Relaxed structures from a DFT study of a free-standing (101) film of 4 cation layers cut from anatase (I41/amd) TiO2; 2×1 cell, with 2 HF taken up on each face per 39 Å² cell

They can include metastable forms, forms that only their symmetry keeps from distorting, and reference structures, such as a clean host or a free molecule. Many lattices were held, and may come from another functional. Learned potentials proposed many of the starting structures, and made any amorphous part.

A film (4 F, 4 H, 32 O and 16 Ti atoms), relaxed in r2SCAN+rVV10:
56
Lattice="7.5494 0 0 1.8873 5.1251 0 0 0 29.1" pbc="T T F"
F 1.88 0.066 7.017
F 5.655 0.066 7.017
H 3.767 2.475 7.197
H 7.541 2.475 7.197
O 3.768 2.788 8.107
O 7.543 2.788 8.107
Ti 3.768 4.675 8.732
Ti 7.543 4.675 8.732
O 1.88 5.011 8.959
O 5.655 5.011 8.959
O 1.881 1.315 9.619
O 5.655 1.315 9.619
Ti 3.768 1.68 9.786
Ti 7.543 1.68 9.786
O 3.768 3.546 10.404
O 7.542 3.546 10.404
O 3.768 1.417 11.642
O 7.542 1.417 11.642
Ti 3.768 3.297 12.291
Ti 7.542 3.297 12.291
O 1.88 3.66 12.476
O 5.655 3.66 12.476
O 3.768 5.11 13.092
O 7.542 5.11 13.092
Ti 3.768 0.351 13.28
Ti 7.543 0.351 13.28
O 3.767 2.227 13.947
O 7.542 2.227 13.947
O 3.767 0.079 15.153
O 7.542 0.079 15.153
Ti 3.766 1.955 15.82
Ti 7.541 1.955 15.82
O 1.879 2.321 16.008
O 5.654 2.321 16.008
O 3.766 3.771 16.625
O 7.541 3.771 16.625
Ti 1.879 4.134 16.809
Ti 5.654 4.134 16.809
O 3.766 0.889 17.458
O 7.54 0.889 17.458
O 1.878 3.885 18.696
O 5.653 3.885 18.696
Ti 3.765 0.626 19.314
Ti 7.539 0.626 19.314
O 1.878 0.99 19.48
O 5.653 0.99 19.48
O 3.765 2.419 20.141
O 7.54 2.419 20.141
Ti 1.877 2.756 20.368
Ti 5.652 2.756 20.368
O 1.878 4.643 20.993
O 5.653 4.643 20.993
H 1.875 4.956 21.903
H 5.649 4.956 21.903
F 1.877 2.24 22.083
F 5.652 2.24 22.083

A film (4 F, 4 H, 32 O and 16 Ti atoms), relaxed in r2SCAN+rVV10:
56
Lattice="7.5494 0 0 1.8873 5.1251 0 0 0 29.3" pbc="T T F"
H 1.017 0.966 7.004
H 2.538 1.211 7.147
O 1.858 0.518 7.168
F 7.617 5.077 7.221
F 7.604 2.757 8.333
O 3.696 2.853 8.35
Ti 7.544 4.718 8.966
Ti 3.77 4.516 9.054
O 5.637 5.041 9.078
O 1.911 5.018 9.159
O 5.661 1.329 9.762
O 1.886 1.386 9.89
Ti 3.739 1.759 9.881
Ti 7.591 1.697 10.017
O 7.52 3.571 10.621
O 3.819 3.623 10.681
O 7.516 1.425 11.849
O 3.801 1.45 11.853
Ti 7.544 3.309 12.52
Ti 3.775 3.261 12.576
O 1.888 3.657 12.692
O 5.662 3.661 12.725
O 1.885 0.003 13.311
O 7.551 5.112 13.306
Ti 3.769 0.37 13.45
Ti 7.555 0.352 13.499
O 3.766 2.232 14.185
O 7.558 2.222 14.164
O 3.777 0.074 15.367
O 7.544 0.066 15.365
Ti 7.549 1.94 16.042
Ti 3.773 1.92 16.064
O 1.886 2.3 16.235
O 5.66 2.305 16.225
O 3.773 3.759 16.842
O 7.548 3.755 16.837
Ti 1.888 4.117 17.026
Ti 5.658 4.123 17.005
O 3.775 0.872 17.683
O 7.546 0.87 17.675
O 1.887 3.861 18.91
O 5.659 3.863 18.91
Ti 3.772 0.589 19.541
Ti 7.548 0.6 19.533
O 1.886 0.961 19.699
O 5.659 0.96 19.699
O 7.548 2.395 20.349
O 3.772 2.393 20.359
Ti 1.887 2.729 20.582
Ti 5.659 2.728 20.577
O 1.885 4.616 21.21
O 5.66 4.613 21.216
H 1.874 4.928 22.12
H 5.659 4.92 22.128
F 1.878 2.213 22.296
F 5.665 2.21 22.292
